Relaxed structures from a DFT study of these cases:
- bulk polar (Pca21) Hf0.5Zr0.5O2; ordered alloy, stress-free
- bulk rock-salt TaN; stress-free
- a shorted capacitor of polar (Pca21) Hf0.5Zr0.5O2 (001) between TaN(110) electrodes; 8 cation planes thick, ordered alloy, rock-salt TaN strained to fit the film, abrupt single-domain model

They can include metastable forms, forms that only their symmetry keeps from distorting, and reference structures, such as a clean host or a free molecule. Many lattices were held, and may come from another functional. Learned potentials proposed many of the starting structures, and made any amorphous part.

A periodic stack of film and electrode (24 Hf, 36 N, 96 O, 36 Ta and 24 Zr atoms), relaxed in r2SCAN+rVV10 with its third lattice vector free:
216
Lattice="5.2453 0 0 0.0046 15.1053 0 0.6362 -2.5909 30.4114" pbc="T T T"
Zr 2.673 12.473 0.12
Hf 5.099 10.074 0.158
O 3.701 1.001 0.415
O 3.707 6.082 0.499
O 1.788 3.848 0.721
O 0.958 11.604 0.73
O 1.189 1.293 0.922
O 1 6.516 0.866
O 4.179 13.648 0.994
O 4.565 3.871 1.189
O 4.092 8.609 1.207
O 1.51 9.041 1.21
O 3.703 11.137 1.269
O 1.512 13.917 1.303
Zr 2.876 0.132 2.212
Zr 2.997 4.957 2.217
Hf 0.353 2.618 2.382
Hf 0.308 7.595 2.507
Hf 0.136 12.603 2.518
Zr 2.867 9.915 2.675
O 4.65 0.972 3.098
O 4.623 5.984 3.218
O 2.073 6.627 3.194
O 2.029 1.579 3.268
O 1.867 11.573 3.274
O 4.548 11.057 3.536
O 3.761 13.744 3.548
O 3.956 3.583 3.634
O 1.347 4.004 3.556
O 3.971 8.585 3.812
O 1.273 8.945 3.811
O 1.109 13.885 3.778
Hf 5.137 -0.066 4.921
Hf 5.192 4.908 4.925
Zr 2.539 12.66 4.945
Zr 2.591 2.616 4.969
Zr 2.56 7.552 5.042
Hf 5.173 9.946 5.136
O 3.417 0.915 5.687
O 0.791 1.592 5.683
O 3.468 5.898 5.738
O 0.806 6.564 5.769
O 3.415 10.954 5.835
O 0.847 11.59 5.85
O 4.157 3.57 6.223
O 1.505 3.958 6.199
O 4.155 13.633 6.168
O 1.506 14.016 6.238
O 4.126 8.566 6.348
O 1.503 8.924 6.335
Zr 2.877 -0.096 7.477
Hf 0.276 2.579 7.481
Zr 2.89 4.929 7.523
Hf 0.254 12.664 7.51
Hf 0.267 7.604 7.571
Zr 2.867 9.973 7.581
O 4.666 0.897 8.196
O 2.033 1.62 8.189
O 4.624 5.949 8.312
O 2.006 6.605 8.314
O 4.616 10.99 8.35
O 1.976 11.64 8.313
O 3.933 13.64 8.73
O 3.956 3.571 8.772
O 1.302 3.957 8.767
O 1.309 14.019 8.758
O 3.929 8.602 8.879
O 1.28 8.958 8.873
Hf 5.183 -0.106 9.991
Zr 2.56 2.592 10.029
Zr 2.565 12.63 10.047
Hf 5.192 4.929 10.062
Zr 2.534 7.619 10.121
Hf 5.152 9.948 10.107
O 3.415 0.868 10.666
O 0.783 1.599 10.719
O 3.451 5.945 10.835
O 0.797 11.618 10.804
O 0.812 6.577 10.92
O 3.456 10.968 10.921
O 4.143 13.637 11.237
O 4.14 3.586 11.315
O 1.512 3.963 11.306
O 1.484 14 11.266
O 4.132 8.586 11.442
O 1.48 8.973 11.429
Zr 2.865 -0.087 12.479
Hf 0.284 2.603 12.527
Hf 5.439 12.608 12.54
Zr 2.86 5.007 12.607
Hf 0.277 7.628 12.71
Zr 2.905 9.894 12.69
O 2.087 1.674 13.148
O 4.701 0.884 13.204
O 1.893 11.548 13.27
O 4.611 5.994 13.477
O 1.996 6.661 13.452
O 4.505 11.07 13.599
O 3.882 13.664 13.702
O 3.989 3.594 13.839
O 1.281 4.022 13.843
O 1.3 13.931 13.753
O 3.954 8.597 14.041
O 1.288 8.975 14.038
Hf 5.209 -0.22 14.944
Zr 2.531 2.704 15.001
Zr 2.611 12.384 15.012
Hf 5.023 4.898 15.23
Zr 2.564 7.651 15.326
Hf 5.174 9.927 15.364
O 1.131 1.333 15.607
O 3.75 1.167 15.707
O 3.255 5.827 15.838
O 0.87 11.594 15.992
O 4.126 13.454 16.047
O 3.409 10.831 16.073
O 1.596 -1.244 16.241
O 1.251 3.7 16.322
O 0.805 6.279 16.4
O 3.889 3.552 16.503
O 4.163 8.469 16.605
O 1.438 8.908 16.624
Zr 2.953 -0.091 17.192
Hf 5.272 2.131 17.156
O 5.048 0.099 17.419
Hf 5.453 13.014 17.531
Zr 2.188 5.061 17.672
Hf 5.545 7.606 17.992
Zr 3.051 9.8 17.981
O 1.935 1.322 18.349
O 3.821 6.094 18.426
O 5.039 11.162 18.41
O 3.5 -1.57 18.554
O 5.531 3.602 18.6
N 1.053 6.049 19.381
N 4.38 8.663 19.627
N 2.517 11.139 19.628
N 0.833 -1.537 19.717
N 2.775 3.713 19.796
N 4.488 1.158 19.938
Ta 4.542 4.909 19.947
Ta 2.658 7.398 19.854
Ta 2.61 -0.109 19.961
Ta 1.172 2.305 19.983
Ta 0.842 9.947 19.961
Ta 4.286 12.252 20.056
Ta 5.373 7.29 21.142
Ta 5.433 -0.16 21.203
Ta 1.82 5.07 21.206
Ta 3.527 2.342 21.336
Ta 3.531 9.943 21.255
Ta 1.837 12.351 21.266
N 3.584 -1.352 21.417
N 5.38 3.584 21.386
N 1.808 8.646 21.42
N 3.599 6.171 21.512
N 1.836 1.073 21.684
N 5.338 11.168 21.653
N 4.48 8.586 22.704
N 0.903 -1.459 22.776
N 2.727 3.752 22.753
N 4.457 1.098 22.993
N 0.969 6.188 23.008
N 2.69 11.11 23.024
Ta 0.966 2.525 23.118
Ta 4.573 4.786 23.1
Ta 4.352 12.531 23.143
Ta 2.709 -0.322 23.155
Ta 2.679 7.507 23.152
Ta 0.967 9.759 23.172
Ta 5.389 -0.234 24.478
Ta 3.513 2.479 24.464
Ta 1.856 4.739 24.478
Ta 5.301 7.526 24.482
Ta 3.619 9.744 24.455
Ta 1.824 12.561 24.454
N 1.833 1.118 24.555
N 3.601 6.111 24.574
N 5.318 11.177 24.579
N 3.588 -1.357 24.887
N 5.305 3.592 24.87
N 1.852 8.621 24.895
N 2.725 11.124 25.949
N 4.446 1.125 26.022
N 0.953 6.15 25.97
N 0.984 -1.422 26.174
N 2.685 3.634 26.219
N 4.448 8.656 26.259
Ta 4.479 12.348 26.334
Ta 2.668 0 26.374
Ta 0.995 2.234 26.387
Ta 4.424 4.976 26.398
Ta 2.712 7.28 26.434
Ta 0.965 9.982 26.393
Ta 5.424 -0.052 27.627
Ta 1.885 12.315 27.581
N 3.602 -1.334 27.744
Ta 3.512 2.29 27.683
Ta 1.741 4.972 27.658
Ta 5.257 7.231 27.674
N 1.841 8.65 27.71
Ta 3.653 10.081 27.682
N 5.304 3.546 27.795
N 5.367 11.268 28.045
N 1.828 1.118 28.222
N 3.531 6.014 28.163
O 1.171 -1.349 28.971
O 2.498 3.546 29.026
O 4.482 1.099 29.148
O 0.993 6.055 29.24
O 4.501 8.627 29.166
O 2.594 11.32 29.216
Zr 2.948 -0.313 29.787
Hf 0.795 2.442 30.1
Zr 3.174 5.043 30.347
Hf 0.808 12.293 30.378
